Relaxed surfaces of InRhO4 (P21/c)

Miller indices refer to the conventional cell with roughly a = 5.7 Å, b = 4.7 Å, c = 5.5 Å, beta = 108.8°. A slab's termination, or an adsorbate's site, needn't be the most stable one. Unless it was free, the lattice is the bulk crystal's, which may come from another functional.

A (11-1) slab with H added as an adsorbate (HIn12O48Rh12, net moment 1.1 μB), relaxed in r2SCAN with the first 42 atoms held:
73
Lattice="7.2655 0 0 -1.7232 11.7263 0 0 0 23.5716" pbc="T T F"
O 5.09 3.086 5.921
O 0.595 8.95 5.92
O 6.044 5.719 6.031
O 1.55 11.583 6.031
O 5.991 0.389 6.931
O 1.497 6.252 6.931
O 2.363 2.469 7.084
O 0.156 3.585 7.113
Rh 5.565 4.341 7.124
O 3.725 5.148 7.116
O 5.134 8.332 7.084
O 2.927 9.449 7.113
Rh 1.071 10.204 7.124
O -0.769 11.012 7.116
In 0.536 1.423 7.284
In 4.177 1.41 7.312
Rh 1.94 4.383 7.341
In -0.318 7.274 7.312
In 3.307 7.286 7.284
Rh 4.711 10.246 7.341
O 5.021 2.983 8.44
O 0.526 8.847 8.439
O 6.162 5.683 8.581
O 1.667 11.547 8.581
O 1.959 4.455 9.174
O 4.73 10.318 9.174
O 0.267 1.411 9.336
O 3.038 7.274 9.336
O 2.938 1.857 10.323
O 5.709 7.72 10.323
O 5.205 0.706 10.516
In 1.133 2.898 10.536
In 4.766 2.898 10.536
Rh 2.519 5.83 10.536
Rh 6.152 5.83 10.536
O 0.711 6.57 10.516
In 0.272 8.761 10.536
In 3.905 8.761 10.536
Rh 1.657 11.693 10.536
Rh 5.29 11.693 10.536
O 4.327 5.09 10.556
O -0.167 10.953 10.556
O 6.593 3.938 10.75
O 2.1 9.801 10.74
O 2.002 4.384 11.734
O 4.769 10.251 11.738
O 0.303 1.344 11.89
O 3.066 7.214 11.895
O 3.362 0.065 12.489
O 6.14 5.969 12.498
O 4.514 2.804 12.65
O 0.018 8.674 12.634
Rh 0.338 1.418 13.726
Rh 3.091 7.29 13.727
In 1.739 4.383 13.786
In 5.356 4.382 13.803
In 0.848 10.233 13.798
In 4.487 10.258 13.787
Rh 3.938 1.432 13.868
O 2.123 2.211 13.906
Rh -0.537 7.322 13.946
O 4.874 8.087 13.949
O 5.809 0.67 13.974
O -0.08 3.331 14.009
O 1.306 6.52 13.961
O 2.669 9.206 14.022
O 3.541 5.43 14.122
O -0.952 11.277 14.149
O 3.49 0.129 15.043
O 6.253 5.954 15.055
O 4.428 2.864 15.219
O -0.066 8.581 15.156
H 5.005 2.474 15.885
